Relaxed crystal structures

Na2Cu2ZrS4 (C2/m), relaxed in r2SCAN+rVV10:
{"group": "C2/m", "cell": {"a": 13.603, "b": 3.71, "c": 7.012, "beta": 112.33}, "sites": [["Zr", "2a", 0, 0, 0], ["Na", "4i", 0.8626, 0, 0.4406], ["Cu", "4i", 0.6801, 0, 0.9888], ["S", "4i", 0.2048, 0, 0.2033], ["S", "4i", 0.4889, 0, 0.249]]}

NaCuZr2S5 (C2/m), relaxed in r2SCAN+rVV10:
{"group": "C2/m", "cell": {"a": 13.336, "b": 3.69, "c": 16.236, "beta": 110.9}, "sites": [["Zr", "4i", 0.2827, 0, 0.2112], ["Zr", "4i", 0.7703, 0, 0.4097], ["Cu", "4i", 0.7643, 0, 0.06], ["Na", "4i", 0.5146, 0, 0.9054], ["S", "4i", 0.1513, 0, 0.0495], ["S", "4i", 0.6649, 0, 0.2427], ["S", "4i", 0.1412, 0, 0.4243], ["S", "4i", 0.6137, 0, 0.6179], ["S", "4i", 0.0955, 0, 0.8086]]}

NaLiZr2S5 (C2/m), relaxed in r2SCAN+rVV10:
{"group": "C2/m", "cell": {"a": 12.885, "b": 3.728, "c": 16.559, "beta": 105.37}, "sites": [["Zr", "4i", 0.2796, 0, 0.2148], ["Zr", "4i", 0.7672, 0, 0.409], ["Li", "4i", 0.7655, 0, 0.0568], ["Na", "4i", 0.4933, 0, 0.8982], ["S", "4i", 0.1567, 0, 0.0634], ["S", "4i", 0.6616, 0, 0.2539], ["S", "4i", 0.1405, 0, 0.4358], ["S", "4i", 0.6167, 0, 0.6269], ["S", "4i", 0.1011, 0, 0.8155]]}

Ba2Cu4Zr3S10 (C2/m), relaxed in r2SCAN+rVV10:
{"group": "C2/m", "cell": {"a": 13.301, "b": 3.772, "c": 17.457, "beta": 107.91}, "sites": [["Ba", "4i", 0.4129, 0, 0.3801], ["Zr", "2a", 0, 0, 0], ["Zr", "4i", 0.5563, 0, 0.1913], ["Cu", "4i", 0.1255, 0, 0.3381], ["Cu", "4i", 0.7059, 0, 0.4484], ["S", "4i", 0.8872, 0, 0.5282], ["S", "4i", 0.7176, 0, 0.3164], ["S", "4i", 0.961, 0, 0.246], ["S", "4i", 0.1461, 0, 0.1353], ["S", "4i", 0.4092, 0, 0.0552]]}

Na2CuZr2S5 (R3m), relaxed in r2SCAN+rVV10:
{"group": "R3m", "cell": {"a": 3.738, "c": 49.785}, "sites": [["Na", "3a", 0, 0, 0.7074], ["Na", "3a", 0, 0, 0.625], ["Cu", "3a", 0, 0, 0.3329], ["Zr", "3a", 0, 0, 0.108], ["Zr", "3a", 0, 0, 0.8911], ["S", "3a", 0, 0, -0.0005], ["S", "3a", 0, 0, 0.4103], ["S", "3a", 0, 0, 0.2554], ["S", "3a", 0, 0, 0.8027], ["S", "3a", 0, 0, 0.5298]]}

Ba2Cu4Zr3S10 (C2/m), relaxed in PBEsol:
{"group": "C2/m", "cell": {"a": 13.291, "b": 3.734, "c": 17.179, "beta": 106.81}, "sites": [["Ba", "4i", 0.4146, 0, 0.3813], ["Zr", "2a", 0, 0, 0], ["Zr", "4i", 0.5603, 0, 0.1919], ["Cu", "4i", 0.1291, 0, 0.3374], ["Cu", "4i", 0.7072, 0, 0.4477], ["S", "4i", 0.8862, 0, 0.5276], ["S", "4i", 0.722, 0, 0.3151], ["S", "4i", 0.9656, 0, 0.2486], ["S", "4i", 0.1476, 0, 0.1328], ["S", "4i", 0.4118, 0, 0.0585]]}
